Relaxed crystal structures

PrZn2N2 (P-3m1), relaxed in PBEsol:
{"group": "P-3m1", "cell": {"a": 3.46, "c": 6.33}, "sites": [["Pr", "1a", 0, 0, 0], ["Zn", "2d", "1/3", "2/3", 0.6337], ["N", "2d", "1/3", "2/3", 0.2801]]}

Pr2Zn4AsSe3S2 (R3m), relaxed in PBEsol:
{"group": "R3m", "cell": {"a": 4.045, "c": 58.634}, "sites": [["S", "3a", 0, 0, 0], ["Pr", "3a", 0, 0, 0.3597], ["S", "3a", 0, 0, 0.722], ["Pr", "3a", 0, 0, 0.0842], ["As", "3a", 0, 0, 0.4492], ["Zn", "3a", 0, 0, 0.796], ["Se", "3a", 0, 0, 0.8376], ["Zn", "3a", 0, 0, 0.184], ["Se", "3a", 0, 0, 0.2257], ["Zn", "3a", 0, 0, 0.5723], ["Se", "3a", 0, 0, 0.614], ["Zn", "3a", 0, 0, 0.9604]]}
